Relaxed structures: P63/mmc InGaO3(11-20) on I-42d ZnSnP2(101)

1 cell of InGaO3(11-20) on 2 of ZnSnP2(101), with [1-100] along [010]; the film is strained by +4.9% and −2.1% in the plane and −0.6% along its normal. The learned potential PET-MAD placed the film on the substrate, for up to three pairs of terminations. DFT then relaxed up to 6 Å on each side of the interface, with the rest of the substrate held and the rest of the film rigid, and the same atoms of each slab alone.

The interface (22 Ga, 22 In, 66 O, 40 P, 20 Sn and 20 Zn atoms), relaxed in r2SCAN+rVV10:
190
Lattice="5.6306 0 0 0 12.6116 0 0 0 56" pbc="T T F"
P 3.436 7.502 6.644
P 4.135 11.939 7.393
P 1.857 6.051 7.506
Zn 2.985 9.81 7.455
Zn 0.897 3.569 7.614
Sn 2.649 1.422 8.085
Sn 5.453 7.52 8.291
P 4.492 3.18 8.87
P 1.253 9.507 8.955
Sn 5.478 11.521 9.489
Sn 2.96 5.093 9.63
P 1.448 0.72 10.262
P 4.223 7.065 10.42
Zn 0.043 2.511 10.833
Zn 2.73 8.911 10.786
P 1.301 4.44 11.435
P 4.07 10.764 11.455
Zn 2.815 0.032 12.087
Zn 0 6.338 12.087
P 4.223 1.867 12.607
P 1.408 8.173 12.607
Sn 2.815 3.813 13.346
Sn 0 10.119 13.346
P 4.346 5.704 13.976
P 1.531 12.01 13.976
Sn 0 1.289 14.606
Sn 2.815 7.595 14.606
P 1.408 3.234 15.346
P 4.223 9.54 15.346
Zn 0 5.07 15.866
Zn 2.815 11.376 15.866
P 4.1 0.655 16.495
P 1.285 6.961 16.495
Zn 2.815 2.546 17.125
Zn 0 8.851 17.125
P 4.223 4.381 17.645
P 1.408 10.687 17.645
Sn 0 0.021 18.385
Sn 2.815 6.327 18.385
P 1.531 1.912 19.015
P 4.346 8.218 19.015
Sn 0 3.803 19.644
Sn 2.815 10.108 19.644
P 1.408 5.748 20.384
P 4.223 12.054 20.384
Zn 2.815 1.278 20.904
Zn 0 7.584 20.904
P 4.1 3.169 21.534
P 1.285 9.475 21.534
Zn 2.815 5.059 22.163
Zn 0 11.365 22.163
P 1.408 0.589 22.683
P 4.223 6.895 22.683
Sn 0 2.535 23.423
Sn 2.815 8.841 23.423
P 1.531 4.426 24.053
P 4.346 10.732 24.053
Sn 2.815 0.011 24.683
Sn 0 6.316 24.683
P 4.223 1.956 25.423
P 1.408 8.262 25.423
Zn 2.831 3.799 25.928
Zn 5.603 10.083 25.975
P 1.315 11.97 26.54
P 4.061 5.711 26.586
Zn 0.055 1.24 27.122
Zn 2.775 7.614 27.279
P 1.385 3.122 27.673
P 4.227 9.399 27.793
Sn 0.028 5.121 28.428
Sn 2.8 11.348 28.476
P 4.504 0.537 29.016
P 1.42 7.087 29.212
Sn 2.889 2.317 29.5
Sn 5.469 9.048 29.997
P 4.18 4.292 30.32
P 1.434 10.969 30.503
Zn 2.337 5.588 30.719
Zn 5.618 0.248 31.089
P 1.989 1.515 31.71
O 1.331 4.998 32.21
O 2.699 2.603 32.681
In 4.683 9.265 32.745
In 4.75 3.902 32.754
Ga 2.926 12.282 32.775
O 4.753 0.105 32.866
O 0.992 8.334 32.853
O 4.653 6.138 33.003
Ga 0.825 6.545 33.018
O 3.043 10.507 33.077
O 5.626 2.604 34.154
O 1.895 0.113 34.44
O 0.039 10.479 34.401
Ga 0.06 12.361 34.403
In 1.898 3.285 34.526
O 3.797 8.31 34.484
In 1.919 9.411 34.467
O 3.658 4.381 34.6
O 1.819 6.345 34.604
Ga 3.693 6.359 34.562
O 4.794 0.114 36.034
Ga 2.854 0.056 36.088
O 2.834 2.076 36.1
In 4.715 3.199 36.096
In 4.71 9.492 36.123
O 2.853 10.646 36.117
O 0.934 4.336 36.191
Ga 0.912 6.364 36.2
O 4.689 6.378 36.169
O 0.958 8.404 36.157
Ga 0.029 0.062 37.771
O 1.917 0.063 37.771
O 0.018 2.105 37.771
In 1.901 3.216 37.77
O 3.781 4.327 37.769
O 1.886 6.368 37.769
Ga 3.774 6.368 37.769
O 3.782 8.409 37.77
In 1.9 9.52 37.769
O 0.019 10.632 37.768
Ga 2.845 0.062 39.422
O 4.733 0.063 39.422
O 2.833 2.105 39.422
In 4.716 3.216 39.421
O 0.966 4.327 39.421
Ga 0.959 6.368 39.42
O 4.701 6.368 39.42
O 0.967 8.409 39.421
In 4.715 9.52 39.42
O 2.834 10.632 39.419
Ga 0.029 0.062 41.073
O 1.917 0.063 41.073
O 0.018 2.105 41.073
In 1.901 3.216 41.072
O 3.781 4.327 41.072
O 1.886 6.368 41.071
Ga 3.774 6.368 41.071
O 3.782 8.409 41.072
In 1.9 9.52 41.071
O 0.019 10.632 41.071
Ga 2.845 0.062 42.724
O 4.733 0.063 42.724
O 2.833 2.105 42.724
In 4.716 3.216 42.723
O 0.966 4.327 42.723
Ga 0.959 6.368 42.722
O 4.701 6.368 42.722
O 0.967 8.409 42.723
In 4.715 9.52 42.722
O 2.834 10.632 42.722
Ga 0.029 0.062 44.375
O 1.917 0.063 44.375
O 0.018 2.105 44.376
In 1.901 3.216 44.374
O 3.781 4.327 44.374
O 1.886 6.368 44.373
Ga 3.774 6.368 44.373
O 3.782 8.409 44.374
In 1.9 9.52 44.373
O 0.019 10.632 44.373
Ga 2.902 0.065 45.986
O 4.795 0.053 46.044
O 2.855 2.099 46.02
In 4.718 3.222 45.995
O 0.955 4.335 46.015
Ga 0.9 6.37 45.984
O 4.638 6.358 46.044
O 0.947 8.402 46.019
In 4.714 9.526 45.993
O 2.848 10.639 46.013
O 2.034 0.048 47.648
O 0.101 2.12 47.62
O 1.769 6.353 47.647
O 3.704 8.424 47.62
Ga 0.161 0.056 47.691
O 3.721 4.303 47.659
Ga 3.643 6.362 47.692
O 0.084 10.61 47.656
In 1.903 3.222 47.754
In 1.901 9.525 47.752
Ga 3.233 0.054 49.106
Ga 0.572 6.36 49.105
In 4.722 3.16 49.203
In 4.713 9.47 49.201
O 5.022 0.116 49.335
O 2.997 2.006 49.34
O 0.764 4.407 49.325
O 4.412 6.416 49.337
O 0.806 8.311 49.333
O 3.039 10.713 49.327

The strained slab of P63/mmc InGaO3(11-20) alone (22 Ga, 22 In and 66 O atoms), relaxed in r2SCAN+rVV10:
110
Lattice="5.6306 0 0 0 12.6116 0 0 0 30.24" pbc="T T F"
O 5.027 0.12 6.86
O 3.007 2.001 6.866
O 0.776 4.413 6.87
O 4.436 6.425 6.859
O 0.824 8.307 6.865
O 3.056 10.72 6.869
In 4.736 3.156 7.004
In 4.727 9.464 7.003
Ga 3.238 0.054 7.088
Ga 0.594 6.36 7.088
In 1.916 3.229 8.445
In 1.916 9.535 8.444
O 2.039 0.046 8.543
Ga 0.17 0.057 8.501
O 3.741 4.307 8.529
O 1.793 6.352 8.542
Ga 3.662 6.363 8.499
O 0.091 10.613 8.529
O 0.112 2.119 8.573
O 3.719 8.425 8.57
O 4.808 0.056 10.146
O 4.655 6.36 10.144
Ga 2.913 0.068 10.205
O 2.867 2.095 10.17
In 4.732 3.224 10.201
O 0.971 4.342 10.177
Ga 0.919 6.374 10.204
O 0.964 8.401 10.168
In 4.729 9.53 10.2
O 2.86 10.647 10.176
Ga 0.044 0.065 11.818
O 1.932 0.065 11.818
O 0.032 2.107 11.819
In 1.915 3.218 11.817
O 3.796 4.33 11.817
O 1.901 6.37 11.816
Ga 3.789 6.371 11.816
O 3.797 8.412 11.817
In 1.915 9.522 11.816
O 0.034 10.634 11.816
Ga 2.859 0.065 13.469
O 4.748 0.065 13.469
O 2.848 2.107 13.47
In 4.731 3.218 13.469
O 0.981 4.33 13.468
Ga 0.974 6.371 13.467
O 4.716 6.37 13.467
O 0.982 8.412 13.468
In 4.73 9.522 13.467
O 2.849 10.634 13.467
Ga 0.044 0.065 15.12
O 1.932 0.065 15.12
O 0.032 2.107 15.121
In 1.915 3.218 15.12
O 3.796 4.33 15.119
O 1.901 6.37 15.118
Ga 3.789 6.371 15.118
O 3.797 8.412 15.119
In 1.915 9.522 15.118
O 0.034 10.634 15.118
Ga 2.859 0.065 16.771
O 4.748 0.065 16.771
O 2.848 2.107 16.772
In 4.731 3.218 16.771
O 0.981 4.33 16.77
Ga 0.974 6.371 16.77
O 4.716 6.37 16.77
O 0.982 8.412 16.77
In 4.73 9.522 16.769
O 2.849 10.634 16.769
Ga 0.044 0.065 18.422
O 1.932 0.065 18.422
O 0.032 2.107 18.423
In 1.915 3.218 18.422
O 3.796 4.33 18.421
O 1.901 6.37 18.421
Ga 3.789 6.371 18.421
O 3.797 8.412 18.421
In 1.915 9.522 18.42
O 0.034 10.634 18.42
Ga 2.917 0.067 20.033
In 4.732 3.225 20.042
Ga 0.915 6.373 20.031
In 4.729 9.529 20.04
O 4.809 0.056 20.091
O 2.87 2.101 20.067
O 0.969 4.337 20.062
O 4.652 6.36 20.092
O 0.962 8.405 20.066
O 2.863 10.642 20.061
Ga 0.175 0.058 21.738
O 2.049 0.051 21.696
O 0.116 2.122 21.667
O 3.736 4.306 21.706
O 1.784 6.356 21.695
Ga 3.658 6.364 21.739
O 3.718 8.426 21.668
O 0.099 10.612 21.703
In 1.917 3.225 21.801
In 1.916 9.528 21.799
Ga 3.248 0.056 23.154
Ga 0.586 6.362 23.153
In 4.728 9.473 23.248
In 4.737 3.163 23.25
O 5.037 0.118 23.382
O 3.012 2.008 23.387
O 0.779 4.409 23.372
O 4.427 6.418 23.384
O 0.821 8.313 23.381
O 3.054 10.716 23.374

The interface (22 Ga, 22 In, 66 O, 40 P, 20 Sn and 20 Zn atoms), relaxed in r2SCAN+rVV10:
190
Lattice="5.6306 0 0 0 12.6116 0 0 0 57.6" pbc="T T F"
P 1.626 2.097 7.274
Zn 0.043 0.63 7.752
Zn 0.43 3.7 8.48
P 1.545 5.768 8.529
P 4.13 11.84 8.581
Sn 2.813 1.265 9.325
Sn 0.311 7.521 9.756
P 1.612 9.582 9.793
P 4.363 3.159 9.995
Sn 2.852 5.058 10.585
Sn 5.618 11.353 10.582
P 1.412 0.689 11.353
P 4.161 7.052 11.395
Zn 2.757 8.938 11.824
Zn 0.03 2.533 11.879
P 1.298 4.45 12.492
P 4.097 10.756 12.502
Zn 2.815 0.032 13.127
Zn 0 6.338 13.127
P 4.223 1.867 13.647
P 1.408 8.173 13.647
Sn 2.815 3.813 14.387
Sn 0 10.119 14.387
P 4.346 5.704 15.016
P 1.531 12.01 15.016
Sn 0 1.289 15.646
Sn 2.815 7.595 15.646
P 1.408 3.234 16.386
P 4.223 9.54 16.386
Zn 0 5.07 16.906
Zn 2.815 11.376 16.906
P 4.1 0.655 17.535
P 1.285 6.961 17.535
Zn 2.815 2.546 18.165
Zn 0 8.851 18.165
P 4.223 4.381 18.685
P 1.408 10.687 18.685
Sn 0 0.021 19.425
Sn 2.815 6.327 19.425
P 1.531 1.912 20.055
P 4.346 8.218 20.055
Sn 0 3.803 20.684
Sn 2.815 10.108 20.684
P 1.408 5.748 21.424
P 4.223 12.054 21.424
Zn 2.815 1.278 21.944
Zn 0 7.584 21.944
P 4.1 3.169 22.574
P 1.285 9.475 22.574
Zn 2.815 5.059 23.204
Zn 0 11.365 23.204
P 1.408 0.589 23.723
P 4.223 6.895 23.723
Sn 0 2.535 24.463
Sn 2.815 8.841 24.463
P 1.531 4.426 25.093
P 4.346 10.732 25.093
Sn 2.815 0.011 25.723
Sn 0 6.316 25.723
P 4.223 1.956 26.463
P 1.408 8.262 26.463
Zn 2.785 3.743 27.041
Zn 5.628 10.106 26.975
P 4.107 5.649 27.604
P 1.234 12.038 27.557
Zn 2.839 7.551 28.194
Zn 5.603 1.314 28.302
P 4.103 9.468 28.695
P 1.514 3.029 28.965
Sn 2.832 11.563 29.412
Sn 0.055 5.011 29.457
P 1.528 6.959 30.071
P 4.485 0.577 30.244
Sn 5.597 8.861 30.58
Sn 2.87 2.291 31.121
P 1.21 10.918 31.309
P 4.289 4.457 31.448
Zn 2.769 6.17 31.898
P 4.094 8.113 32.484
Zn 2.87 10.073 32.636
In 5.507 11.672 33.486
O 1.573 5.929 33.572
O 3.45 11.643 33.657
Ga 3.424 1.738 33.803
In 5.343 4.643 33.766
O 5.058 7.661 33.772
O 5.227 1.225 33.874
Ga 1.377 7.751 34.008
O 1.413 9.569 33.961
O 3.523 3.562 34.062
O 0.665 3.51 35.319
O 2.509 1.343 35.412
Ga 0.629 1.463 35.414
O 4.457 5.747 35.446
O 0.681 11.957 35.421
In 2.518 4.698 35.46
In 2.533 10.832 35.458
O 2.407 7.536 35.559
Ga 4.275 7.747 35.57
O 4.28 9.627 35.601
Ga 3.451 1.388 37.078
O 5.36 1.44 37.074
O 3.43 3.427 37.087
In 5.314 4.506 37.099
O 1.542 5.629 37.125
O 5.308 7.653 37.146
O 1.559 9.721 37.119
In 5.316 10.818 37.056
O 3.458 11.986 37.089
Ga 1.523 7.73 37.176
Ga 0.633 1.377 38.749
O 2.521 1.377 38.749
O 0.622 3.419 38.75
In 2.505 4.53 38.749
O 4.386 5.641 38.748
O 2.49 7.682 38.747
Ga 4.378 7.682 38.747
O 4.386 9.723 38.748
In 2.504 10.834 38.747
O 0.623 11.946 38.747
Ga 3.448 1.377 40.4
O 5.337 1.377 40.4
O 3.437 3.419 40.401
In 5.32 4.53 40.4
O 1.57 5.641 40.399
Ga 1.563 7.682 40.398
O 5.305 7.682 40.398
O 1.571 9.723 40.399
In 5.319 10.834 40.398
O 3.438 11.946 40.398
O 2.49 7.682 42.05
Ga 4.378 7.682 42.05
In 2.504 10.834 42.049
O 0.623 11.946 42.049
Ga 0.633 1.377 42.051
O 2.521 1.377 42.051
O 0.622 3.419 42.052
In 2.505 4.53 42.051
O 4.386 5.641 42.05
O 4.386 9.723 42.05
Ga 3.448 1.377 43.702
O 5.337 1.377 43.702
O 3.437 3.419 43.703
In 5.32 4.53 43.702
O 1.57 5.641 43.701
Ga 1.563 7.682 43.701
O 5.305 7.682 43.701
O 1.571 9.723 43.701
In 5.319 10.834 43.7
O 3.438 11.946 43.7
Ga 0.633 1.377 45.353
O 2.521 1.377 45.353
O 0.622 3.419 45.354
In 2.505 4.53 45.353
O 4.386 5.641 45.352
O 2.49 7.682 45.352
Ga 4.378 7.682 45.352
O 4.386 9.723 45.352
In 2.504 10.834 45.352
O 0.623 11.946 45.351
Ga 3.506 1.379 46.964
O 5.399 1.368 47.023
O 3.459 3.413 46.998
In 5.322 4.537 46.973
O 1.559 5.649 46.993
Ga 1.504 7.684 46.962
O 5.242 7.672 47.023
O 1.551 9.716 46.997
In 5.318 10.841 46.971
O 3.452 11.954 46.992
O 2.638 1.362 48.627
O 0.705 3.434 48.598
O 4.325 5.618 48.637
O 2.373 7.667 48.626
O 4.308 9.738 48.599
O 0.688 11.924 48.634
Ga 0.765 1.37 48.669
In 2.506 4.536 48.732
Ga 4.247 7.676 48.67
In 2.505 10.839 48.73
Ga 3.837 1.368 50.085
Ga 1.175 7.674 50.084
In 5.326 4.474 50.181
In 5.317 10.784 50.179
O 5.626 1.43 50.313
O 3.601 3.32 50.318
O 1.368 5.721 50.303
O 5.016 7.73 50.315
O 1.41 9.625 50.312
O 3.643 12.027 50.305
